Relaxed crystal structures

Sc3Ga5 (Pnma), relaxed in r2SCAN:
{"group": "Pnma", "cell": {"a": 10.941, "b": 9.209, "c": 5.727}, "sites": [["Sc", "4c", 0.0688, 0.25, 0.1506], ["Sc", "8d", 0.1466, 0.506, 0.6084], ["Ga", "4c", 0.0059, 0.25, 0.6186], ["Ga", "4c", 0.2508, 0.25, 0.8383], ["Ga", "4c", 0.2952, 0.25, 0.3801], ["Ga", "8d", 0.0937, 0.5501, 0.1241]]}

ZnGa5O8 (F-43m), relaxed in r2SCAN:
{"group": "F-43m", "cell": {"a": 8.405}, "sites": [["Zn", "4a", 0, 0, 0], ["Ga", "4c", 0.25, 0.25, 0.25], ["Ga", "16e", 0.6262, 0.6262, 0.6262], ["O", "16e", 0.8631, 0.8631, 0.8631], ["O", "16e", 0.3855, 0.3855, 0.3855]]}

Ga11SiO18 (Cm), relaxed in r2SCAN:
{"group": "Cm", "cell": {"a": 12.353, "b": 9.111, "c": 5.806, "beta": 103.46}, "sites": [["Si", "2a", 0.0909, 0, 0.7984], ["Ga", "4b", 0.0902, 0.3319, 0.7924], ["Ga", "2a", 0.9106, 0, 0.2082], ["Ga", "4b", 0.9108, 0.3333, 0.2082], ["Ga", "2a", 0.6581, 0, 0.3116], ["Ga", "4b", 0.6581, 0.3283, 0.3116], ["Ga", "2a", 0.3428, 0, 0.6893], ["Ga", "4b", 0.3391, 0.336, 0.686], ["O", "2a", 0.1565, 0, 0.0836], ["O", "4b", 0.1639, 0.3338, 0.1052], ["O", "2a", 0.8366, 0, 0.894], ["O", "4b", 0.8431, 0.3302, 0.8902], ["O", "2a", 0.1688, 0, 0.5982], ["O", "4b", 0.173, 0.3332, 0.5618], ["O", "2a", 0.8267, 0, 0.4394], ["O", "4b", 0.8228, 0.3373, 0.4344], ["O", "2a", 0.4974, 0, 0.2562], ["O", "4b", 0.4985, 0.3337, 0.2637], ["O", "2a", 0.5039, 0, 0.7395], ["O", "4b", 0.513, 0.3503, 0.7524]]}

Ga12O17F (Cm), relaxed in r2SCAN:
{"group": "Cm", "cell": {"a": 12.314, "b": 9.199, "c": 5.874, "beta": 103.93}, "sites": [["Ga", "2a", 0.0905, 0, 0.785], ["Ga", "4b", 0.0985, 0.334, 0.8262], ["Ga", "2a", 0.9153, 0, 0.2302], ["Ga", "4b", 0.9162, 0.3334, 0.2269], ["Ga", "2a", 0.6659, 0, 0.3412], ["Ga", "4b", 0.6656, 0.3221, 0.3562], ["Ga", "2a", 0.3509, 0, 0.706], ["Ga", "4b", 0.3485, 0.3337, 0.7144], ["F", "2a", 0.1704, 0, 0.1114], ["O", "4b", 0.1713, 0.3333, 0.139], ["O", "2a", 0.8438, 0, 0.9165], ["O", "4b", 0.8429, 0.3351, 0.9118], ["O", "2a", 0.1784, 0, 0.5675], ["O", "4b", 0.1807, 0.3349, 0.594], ["O", "2a", 0.8344, 0, 0.4644], ["O", "4b", 0.832, 0.3349, 0.4562], ["O", "2a", 0.5033, 0, 0.2814], ["O", "4b", 0.5043, 0.3341, 0.2771], ["O", "2a", 0.5124, 0, 0.7705], ["O", "4b", 0.5109, 0.3318, 0.7688]]}

BaGaN (P4/nmm), relaxed in r2SCAN:
{"group": "P4/nmm", "origin": 2, "cell": {"a": 4.037, "c": 8.116}, "sites": [["Ba", "2c", 0.25, 0.25, 0.8392], ["Ga", "2c", 0.25, 0.25, 0.4204], ["N", "2c", 0.25, 0.25, 0.1944]]}

Ga12O17(OH) (Cm), relaxed in r2SCAN:
{"group": "Cm", "cell": {"a": 12.453, "b": 9.165, "c": 5.829, "beta": 103.21}, "sites": [["Ga", "2a", 0.087, 0, 0.78], ["Ga", "4b", 0.0999, 0.3334, 0.8224], ["Ga", "2a", 0.9184, 0, 0.2284], ["Ga", "4b", 0.9252, 0.3323, 0.2309], ["Ga", "2a", 0.6707, 0, 0.3388], ["Ga", "4b", 0.6695, 0.3263, 0.3489], ["Ga", "2a", 0.3551, 0, 0.7029], ["Ga", "4b", 0.3492, 0.3322, 0.7131], ["O", "2a", 0.1745, 0, 0.1038], ["O", "4b", 0.1735, 0.3326, 0.1345], ["O", "2a", 0.8465, 0, 0.9155], ["O", "4b", 0.8465, 0.3377, 0.9177], ["O", "2a", 0.1812, 0, 0.5713], ["O", "4b", 0.1844, 0.3323, 0.5925], ["O", "2a", 0.836, 0, 0.4609], ["O", "4b", 0.8357, 0.3359, 0.4548], ["O", "2a", 0.5103, 0, 0.2846], ["O", "4b", 0.5093, 0.3364, 0.2755], ["O", "2a", 0.5149, 0, 0.7691], ["O", "4b", 0.5097, 0.33, 0.7627], ["H", "2a", 0.2488, 0, 0.0758]]}

Ga8ON7 (P3m1), relaxed in r2SCAN:
{"group": "P3m1", "cell": {"a": 6.406, "c": 5.244}, "sites": [["Ga", "1c", "2/3", "1/3", 0.99], ["Ga", "3d", 0.1673, 0.8327, 0.0077], ["Ga", "1b", "1/3", "2/3", 0.5098], ["Ga", "3d", 0.8373, 0.1627, 0.5083], ["O", "1c", "2/3", "1/3", 0.3746], ["N", "3d", 0.1674, 0.8326, 0.3824], ["N", "1b", "1/3", "2/3", 0.8842], ["N", "3d", 0.8342, 0.1658, 0.8822]]}

MgGa5O8 (P4332), relaxed in r2SCAN:
{"group": "P4_332", "cell": {"a": 8.373}, "sites": [["Mg", "4b", 0.625, 0.625, 0.625], ["Ga", "12d", 0.125, 0.3729, 0.8771], ["Ga", "8c", 0.9996, 0.9996, 0.9996], ["O", "8c", 0.3844, 0.3844, 0.3844], ["O", "24e", 0.1146, 0.1227, 0.3854]]}

LiMgGa10O16 (C2221), relaxed in r2SCAN:
{"group": "C222_1", "cell": {"a": 11.69, "b": 11.764, "c": 8.289}, "sites": [["Li", "4b", 0, 0.1245, 0.25], ["Mg", "4a", 0.3747, 0, 0], ["Ga", "4a", 0.8843, 0, 0], ["Ga", "4b", 0, 0.6226, 0.25], ["Ga", "8c", 0.1203, 0.25, 0.4932], ["Ga", "8c", 0.125, 0.1259, 0.871], ["Ga", "8c", 0.1283, 0.375, 0.1244], ["Ga", "8c", 0.2439, 0.1237, 0.2448], ["O", "8c", 0.0044, 0.372, 0.5086], ["O", "8c", 0.008, 0.1261, 0.5025], ["O", "8c", 0.1251, 0.2605, 0.7392], ["O", "8c", 0.1252, 0.4903, 0.7482], ["O", "8c", 0.1306, 0.0035, 0.2611], ["O", "8c", 0.1306, 0.2467, 0.2588], ["O", "8c", 0.2393, 0.1252, 0.4891], ["O", "8c", 0.2443, 0.371, 0.5077]]}

Na2Ga11O17 (R-3m), relaxed in r2SCAN:
{"group": "R-3m", "cell": {"a": 5.877, "c": 34.941}, "sites": [["Na", "6c", 0, 0, 0.1819], ["Ga", "3a", 0, 0, 0], ["Ga", "6c", 0, 0, 0.3497], ["Ga", "18h", 0.8333, 0.1667, 0.0713], ["Ga", "6c", 0, 0, 0.4492], ["O", "18h", 0.1562, 0.8438, 0.0345], ["O", "6c", 0, 0, 0.2954], ["O", "6c", 0, 0, 0.0975], ["O", "18h", 0.1593, 0.8407, 0.2338], ["O", "3b", 0, 0, 0.5]]}

LiMgGa10O16 (C2221), relaxed in PBEsol:
{"group": "C222_1", "cell": {"a": 11.709, "b": 11.79, "c": 8.306}, "sites": [["Li", "4b", 0, 0.1244, 0.25], ["Mg", "4a", 0.3747, 0, 0], ["Ga", "4a", 0.8846, 0, 0], ["Ga", "4b", 0, 0.6225, 0.25], ["Ga", "8c", 0.1202, 0.2501, 0.493], ["Ga", "8c", 0.1249, 0.126, 0.8706], ["Ga", "8c", 0.1287, 0.375, 0.1243], ["Ga", "8c", 0.2438, 0.1236, 0.2445], ["O", "8c", 0.0042, 0.3722, 0.5085], ["O", "8c", 0.0076, 0.1262, 0.5018], ["O", "8c", 0.1251, 0.2608, 0.7388], ["O", "8c", 0.1254, 0.4903, 0.7481], ["O", "8c", 0.13, 0.0037, 0.261], ["O", "8c", 0.1302, 0.2464, 0.2585], ["O", "8c", 0.2389, 0.1251, 0.4889], ["O", "8c", 0.2442, 0.371, 0.5073]]}
